Relaxed structures: FrAuSe

In FrAuSe, a fraction x of the Se atoms was replaced by S. Every composition used one cell of 12 atoms with 4 of these sites, and the atoms and the lattice relaxed.

FrAuSe (Cmcm), relaxed in r2SCAN+rVV10:
{"group": "Cmcm", "cell": {"a": 7.262, "b": 8.74, "c": 6.919}, "sites": [["Au", "4a", 0, 0, 0], ["Fr", "4c", 0, 0.3706, 0.75], ["Se", "4c", 0, 0.196, 0.25]]}

Fr4Au4Se3S (Imm2), relaxed in PBEsol:
{"group": "Imm2", "cell": {"a": 7.243, "b": 13.869, "c": 8.646}, "sites": [["Au", "4d", 0, 0.1194, 0.0026], ["Au", "4d", 0, 0.3731, 0.0008], ["Fr", "2a", 0, 0, 0.6251], ["Fr", "2b", 0, 0.5, 0.6364], ["Fr", "4d", 0, 0.2479, 0.3662], ["S", "2a", 0, 0, 0.1879], ["Se", "2b", 0, 0.5, 0.1933], ["Se", "4d", 0, 0.2458, 0.809]]}

Fr4Au4Se3S (Imm2), relaxed in r2SCAN+rVV10:
{"group": "Imm2", "cell": {"a": 7.218, "b": 13.768, "c": 8.683}, "sites": [["Au", "4d", 0, 0.1198, 0.9974], ["Au", "4d", 0, 0.3733, 0.9991], ["Fr", "2a", 0, 0, 0.3794], ["Fr", "2b", 0, 0.5, 0.3683], ["Fr", "4d", 0, 0.248, 0.6292], ["S", "2a", 0, 0, 0.8096], ["Se", "2b", 0, 0.5, 0.8036], ["Se", "4d", 0, 0.2461, 0.1938]]}

Fr2Au2SeS (Amm2), relaxed in r2SCAN:
{"group": "Amm2", "cell": {"a": 7.001, "b": 7.316, "c": 8.733}, "sites": [["Au", "4c", 0.243, 0, 0.0034], ["Fr", "2a", 0, 0, 0.6269], ["Fr", "2b", 0.5, 0, 0.3675], ["S", "2a", 0, 0, 0.1839], ["Se", "2b", 0.5, 0, 0.8149]]}

Fr2Au2SeS (Amm2), relaxed in PBEsol:
{"group": "Amm2", "cell": {"a": 6.882, "b": 7.205, "c": 8.6}, "sites": [["Au", "4c", 0.2426, 0, 0.0032], ["Fr", "2a", 0, 0, 0.6291], ["Fr", "2b", 0.5, 0, 0.3664], ["S", "2a", 0, 0, 0.1876], ["Se", "2b", 0.5, 0, 0.8106]]}

Fr2Au2SeS (Amm2), relaxed in r2SCAN+rVV10:
{"group": "Amm2", "cell": {"a": 6.833, "b": 7.176, "c": 8.639}, "sites": [["Au", "4c", 0.2429, 0, 0.0034], ["Fr", "2a", 0, 0, 0.624], ["Fr", "2b", 0.5, 0, 0.3702], ["S", "2a", 0, 0, 0.1909], ["Se", "2b", 0.5, 0, 0.8081]]}

Fr4Au4SeS3 (Imm2), relaxed in PBEsol:
{"group": "Imm2", "cell": {"a": 7.153, "b": 13.666, "c": 8.56}, "sites": [["Au", "4d", 0, 0.1234, 0.9988], ["Au", "4d", 0, 0.3697, 0.9979], ["Fr", "2a", 0, 0, 0.6267], ["Fr", "2b", 0, 0.5, 0.636], ["Fr", "4d", 0, 0.2484, 0.3709], ["S", "2a", 0, 0, 0.1825], ["S", "4d", 0, 0.2464, 0.8145], ["Se", "2b", 0, 0.5, 0.1904]]}

Fr4Au4SeS3 (Imm2), relaxed in r2SCAN+rVV10:
{"group": "Imm2", "cell": {"a": 7.13, "b": 13.565, "c": 8.604}, "sites": [["Au", "4d", 0, 0.1236, 0.9986], ["Au", "4d", 0, 0.3699, 0.998], ["Fr", "2a", 0, 0, 0.6224], ["Fr", "2b", 0, 0.5, 0.6332], ["Fr", "4d", 0, 0.2481, 0.3749], ["S", "2a", 0, 0, 0.1852], ["S", "4d", 0, 0.2465, 0.8115], ["Se", "2b", 0, 0.5, 0.1932]]}

FrAuS (Cmcm), relaxed in r2SCAN+rVV10:
{"group": "Cmcm", "cell": {"a": 7.08, "b": 8.55, "c": 6.736}, "sites": [["Au", "4a", 0, 0, 0], ["Fr", "4c", 0, 0.3749, 0.75], ["S", "4c", 0, 0.1868, 0.25]]}
